Relaxed structures from a DFT study of these cases:
- tris(cyclopentadienyl)lanthanum adsorbed on amorphous Si3N4 with 4.3 NH2 and 4.3 NH per nm²
- the reaction N-H* + LaCp3 → N-La(C5H5)2* + CpH (LaCp3 = tris(cyclopentadienyl)lanthanum) on amorphous Si3N4 with 4.3 NH2 and 4.3 NH per nm²

They can include metastable forms and reference structures, such as a clean host or a free molecule. Learned potentials proposed many of the starting structures, and made any amorphous part.

A slab (C10H37LaN46Si31), relaxed in r2SCAN+rVV10 with the first 39 atoms held:
125
Lattice="10.7284 0 0 0.5929 10.8538 0 0 0 30" pbc="T T F"
H 2.188 4.547 6
H 5.754 2.33 6.18
H 10.494 4.26 6.169
H 3.997 7.335 6.398
H 6.981 8.052 6.418
H 3.483 2.948 6.589
H 6.258 10.457 6.727
H 5.228 4.858 6.786
Si 1.007 4.578 6.898
H 1.956 8.568 7.009
H 10.335 1.802 7.178
N 3.734 6.919 7.282
Si 5.192 1.868 7.478
N 3.711 2.662 7.536
N 8.811 6.255 7.483
H 2.967 10.382 7.474
N 5.474 0.144 7.553
H 8.732 0.884 7.606
H 11.187 8.916 7.608
N 0.959 6.191 7.706
Si 7.428 7.49 7.714
N 8.138 0.096 7.828
Si 4.791 5.75 7.882
Si 2.231 7.385 7.867
N 10.335 8.554 8.019
N 1.193 3.546 8.276
Si 10.277 6.88 8.401
N 3.258 10.443 8.433
Si 10.619 2.415 8.501
N 6.178 6.616 8.522
Si 6.696 0.455 8.708
N 6.376 2.136 8.84
Si 2.89 3.427 8.774
Si 9.291 9.658 8.783
Si 8.696 4.95 8.914
N 7.897 8.588 8.904
N 9.094 3.269 8.985
N 3.942 4.813 9.137
N 2.371 7.853 9.543
Si 2.259 0.793 9.62
N 0.54 1.137 9.551
Si 3.486 9.259 9.628
Si 7.495 3.028 9.842
N 9.79 5.978 9.787
N 7.278 4.742 9.896
N 3.081 2.254 9.995
N 4.984 8.629 9.986
Si 6.64 8.924 10.037
Si 6.429 6.2 10.218
N 7.097 10.535 10.342
N 9.638 10.535 10.312
Si 3.923 5.082 10.826
N 3.411 10.549 10.825
Si 10.514 0.299 10.895
Si 1.97 7.041 11.087
N 7.016 7.605 11.119
N 5.016 6.272 11.24
N 2.295 5.325 11.279
Si 10.021 5.754 11.444
N 7.78 2.459 11.463
Si 8.421 10.355 11.508
Si 3.638 2.447 11.631
N 4.635 3.78 11.601
Si 4.733 7.936 11.597
N 0.948 9.697 11.594
N 10.501 4.124 11.788
N 0.387 7.052 11.762
N 3.051 7.971 12.102
N 4.727 1.271 12.258
N 10.475 1.374 12.256
Si 9.432 2.774 12.276
Si 4.376 10.706 12.285
Si 1.419 4.233 12.38
Si 10.642 8.58 12.399
N 8.97 8.876 12.374
H 5.095 3.999 12.482
N 8.721 6.043 12.519
Si 6.441 1.784 12.551
N 2.205 2.698 12.573
Si 7.917 7.531 12.567
N 5.251 9.273 12.588
Si 2.182 9.354 12.731
N 7.362 0.387 12.901
H 8.554 5.339 13.229
Si 1.256 1.415 13.313
N 2.922 10.797 13.335
H 5.765 9.099 13.447
H 7.789 10.655 13.707
N 6.205 2.9 13.826
N 9.064 3.231 13.916
N 0.939 8.742 13.858
N 1.287 4.819 14.003
H 0.947 5.759 14.149
N 7.06 7.694 14.054
H 7.011 3.383 14.202
H 9.858 3.729 14.313
H 1.15 7.871 14.338
H 6.44 6.965 14.381
H 8.83 2.458 14.531
H 5.491 2.705 14.511
H 2.045 4.611 14.637
H 3.834 7.822 14.727
H 7.556 8.089 14.842
N 0.904 1.524 14.94
H 8.553 0.113 15.245
H 0.29 2.262 15.251
H 5.052 10.055 15.605
C 3.723 8.268 15.708
H 9.51 8.375 15.893
La 1.62 10.235 15.972
C 4.37 9.435 16.17
C 9.559 10.591 16.172
C 9.765 9.231 16.504
H 2.318 6.868 16.734
C 2.924 7.765 16.763
C 9.471 0.521 17.228
H 9.463 1.601 17.28
C 3.962 9.66 17.503
C 10.4 9.178 17.762
C 3.072 8.624 17.87
H 4.299 10.464 18.143
C 10.596 10.505 18.206
H 10.685 8.282 18.293
H 2.601 8.506 18.835
H 11.041 10.799 19.146

A slab (C10H37LaN46Si31), relaxed in r2SCAN+rVV10 with the first 39 atoms held:
125
Lattice="10.7284 0 0 0.5929 10.8538 0 0 0 30" pbc="T T F"
H 2.188 4.547 6
H 5.754 2.33 6.18
H 10.494 4.26 6.169
H 3.997 7.335 6.398
H 6.981 8.052 6.418
H 3.483 2.948 6.589
H 6.258 10.457 6.727
H 5.228 4.858 6.786
Si 1.007 4.578 6.898
H 1.956 8.568 7.009
H 10.335 1.802 7.178
N 3.734 6.919 7.282
Si 5.192 1.868 7.478
N 3.711 2.662 7.536
N 8.811 6.255 7.483
H 2.967 10.382 7.474
N 5.474 0.144 7.553
H 8.732 0.884 7.606
H 11.187 8.916 7.608
N 0.959 6.191 7.706
Si 7.428 7.49 7.714
N 8.138 0.096 7.828
Si 4.791 5.75 7.882
Si 2.231 7.385 7.867
N 10.335 8.554 8.019
N 1.193 3.546 8.276
Si 10.277 6.88 8.401
N 3.258 10.443 8.433
Si 10.619 2.415 8.501
N 6.178 6.616 8.522
Si 6.696 0.455 8.708
N 6.376 2.136 8.84
Si 2.89 3.427 8.774
Si 9.291 9.658 8.783
Si 8.696 4.95 8.914
N 7.897 8.588 8.904
N 9.094 3.269 8.985
N 3.942 4.813 9.137
N 2.371 7.853 9.543
Si 2.258 0.792 9.62
N 0.539 1.136 9.552
Si 3.487 9.259 9.628
Si 7.495 3.028 9.842
N 9.791 5.978 9.786
N 7.278 4.742 9.895
N 3.08 2.254 9.995
N 4.984 8.629 9.987
Si 6.641 8.923 10.037
Si 6.43 6.2 10.217
N 7.098 10.535 10.343
N 9.638 10.531 10.314
Si 3.923 5.083 10.826
N 3.41 10.548 10.825
Si 10.513 0.298 10.896
Si 1.969 7.041 11.088
N 7.02 7.603 11.117
N 5.017 6.273 11.241
N 2.295 5.326 11.279
Si 10.021 5.753 11.443
N 7.78 2.459 11.463
Si 8.421 10.352 11.51
Si 3.639 2.448 11.63
N 4.635 3.781 11.601
Si 4.732 7.937 11.597
N 0.947 9.697 11.598
N 10.502 4.124 11.786
N 0.387 7.052 11.763
N 3.05 7.971 12.103
N 4.727 1.271 12.259
N 10.475 1.375 12.255
Si 9.433 2.774 12.275
Si 4.376 10.707 12.283
Si 1.419 4.233 12.379
Si 10.641 8.579 12.403
N 8.969 8.874 12.38
H 5.097 3.998 12.481
N 8.719 6.039 12.517
Si 6.443 1.783 12.551
N 2.205 2.698 12.571
Si 7.916 7.528 12.567
N 5.252 9.274 12.588
Si 2.182 9.354 12.733
N 7.365 0.387 12.901
H 8.556 5.337 13.228
Si 1.256 1.416 13.312
N 2.922 10.798 13.335
H 5.751 9.096 13.454
H 7.805 10.66 13.714
N 6.208 2.899 13.826
N 9.065 3.234 13.914
N 0.941 8.741 13.862
N 1.288 4.818 14.002
N 7.053 7.677 14.051
H 7.014 3.383 14.199
H 0.949 5.757 14.151
H 9.86 3.733 14.309
H 1.154 7.87 14.341
H 6.448 6.935 14.376
H 8.834 2.463 14.531
H 5.493 2.706 14.511
H 2.045 4.606 14.636
H 3.854 7.836 14.737
H 7.531 8.09 14.841
N 0.903 1.527 14.939
H 0.288 2.266 15.248
H 8.539 0.2 15.322
H 5.05 10.098 15.576
C 3.746 8.293 15.713
H 9.471 8.439 15.872
La 1.627 10.242 15.974
C 4.384 9.473 16.156
C 9.566 10.642 16.222
C 9.755 9.269 16.505
H 2.368 6.89 16.769
C 2.963 7.795 16.781
C 9.515 0.528 17.292
H 9.527 1.605 17.381
C 3.986 9.709 17.489
C 10.415 9.163 17.747
C 3.111 8.668 17.876
H 4.321 10.524 18.117
H 10.695 8.245 18.241
C 10.643 10.47 18.231
H 2.649 8.557 18.846
H 11.113 10.726 19.17

A slab (C15H43LaN46Si31), relaxed in r2SCAN+rVV10 with the first 39 atoms held:
136
Lattice="10.7284 0 0 0.5929 10.8538 0 0 0 30" pbc="T T F"
H 2.188 4.547 6
H 5.754 2.33 6.18
H 10.494 4.26 6.169
H 3.997 7.335 6.398
H 6.981 8.052 6.418
H 3.483 2.948 6.589
H 6.258 10.457 6.727
H 5.228 4.858 6.786
Si 1.007 4.578 6.898
H 1.956 8.568 7.009
H 10.335 1.802 7.178
N 3.734 6.919 7.282
Si 5.192 1.868 7.478
N 3.711 2.662 7.536
N 8.811 6.255 7.483
H 2.967 10.382 7.474
N 5.474 0.144 7.553
H 8.732 0.884 7.606
H 11.187 8.916 7.608
N 0.959 6.191 7.706
Si 7.428 7.49 7.714
N 8.138 0.096 7.828
Si 4.791 5.75 7.882
Si 2.231 7.385 7.867
N 10.335 8.554 8.019
N 1.193 3.546 8.276
Si 10.277 6.88 8.401
N 3.258 10.443 8.433
Si 10.619 2.415 8.501
N 6.178 6.616 8.522
Si 6.696 0.455 8.708
N 6.376 2.136 8.84
Si 2.89 3.427 8.774
Si 9.291 9.658 8.783
Si 8.696 4.95 8.914
N 7.897 8.588 8.904
N 9.094 3.269 8.985
N 3.942 4.813 9.137
N 2.371 7.853 9.543
Si 2.264 0.793 9.619
N 0.543 1.14 9.557
Si 3.486 9.258 9.629
Si 7.494 3.03 9.843
N 9.793 5.976 9.787
N 7.278 4.743 9.894
N 3.08 2.258 9.998
N 4.984 8.628 9.981
Si 6.639 8.924 10.036
Si 6.427 6.2 10.218
N 7.098 10.535 10.342
N 9.637 10.535 10.308
Si 3.92 5.084 10.826
N 3.421 10.554 10.821
Si 10.514 0.285 10.884
Si 1.97 7.046 11.089
N 7.009 7.608 11.123
N 5.014 6.273 11.238
N 2.292 5.328 11.274
Si 10.027 5.754 11.446
N 7.781 2.466 11.468
Si 8.421 10.35 11.508
Si 3.647 2.445 11.63
N 4.629 3.786 11.611
Si 4.735 7.937 11.597
N 0.962 9.697 11.586
N 10.509 4.118 11.789
N 0.391 7.053 11.766
N 3.053 7.98 12.096
N 4.738 1.268 12.249
N 10.463 1.36 12.261
Si 9.426 2.786 12.277
Si 4.389 10.705 12.276
Si 1.428 4.242 12.39
Si 10.649 8.586 12.402
N 8.977 8.874 12.358
H 5.073 4.005 12.5
N 8.721 6.042 12.512
Si 6.446 1.783 12.559
N 2.207 2.688 12.578
Si 7.923 7.532 12.565
N 5.249 9.27 12.592
Si 2.18 9.353 12.752
N 7.369 0.385 12.899
Si 1.254 1.388 13.223
H 8.571 5.345 13.233
N 2.933 10.812 13.328
H 5.831 9.117 13.411
H 7.83 10.672 13.725
N 6.189 2.877 13.843
N 9.052 3.267 13.902
N 0.925 8.784 13.852
N 1.331 4.835 13.999
N 7.085 7.728 14.057
H 6.929 3.466 14.191
H 1.091 5.801 14.163
H 9.835 3.738 14.351
H 6.402 7.056 14.382
H 1.095 7.964 14.424
H 8.628 2.598 14.533
H 5.483 2.666 14.533
H 3.501 7.532 14.517
H 1.999 4.504 14.683
H 7.631 8.053 14.846
N 0.76 1.567 14.863
H 10.528 1.844 14.992
H 9.407 10.644 15.152
H 1.355 2.172 15.45
C 3.512 7.878 15.542
H 3.85 3.358 15.583
H 5.193 9.343 15.567
H 9.836 8.121 15.985
C 4.413 8.815 16.096
C 9.762 10.349 16.131
La 1.853 10.147 16.189
C 3.265 2.825 16.324
H 4.297 0.86 16.483
H 1.873 6.693 16.493
C 2.657 7.433 16.579
C 10.013 9.022 16.558
C 3.478 1.508 16.768
H 1.78 4.37 16.947
C 2.168 3.364 17.037
C 9.545 0.363 17.175
H 9.492 1.442 17.17
C 4.126 8.936 17.471
C 2.498 1.232 17.762
C 3.043 8.084 17.77
C 1.692 2.383 17.915
C 10.541 9.076 17.863
H 4.66 9.559 18.173
C 10.635 10.432 18.24
H 2.511 0.392 18.451
H 10.819 8.227 18.469
H 0.879 2.496 18.618
H 2.603 7.937 18.745
H 10.997 10.807 19.187
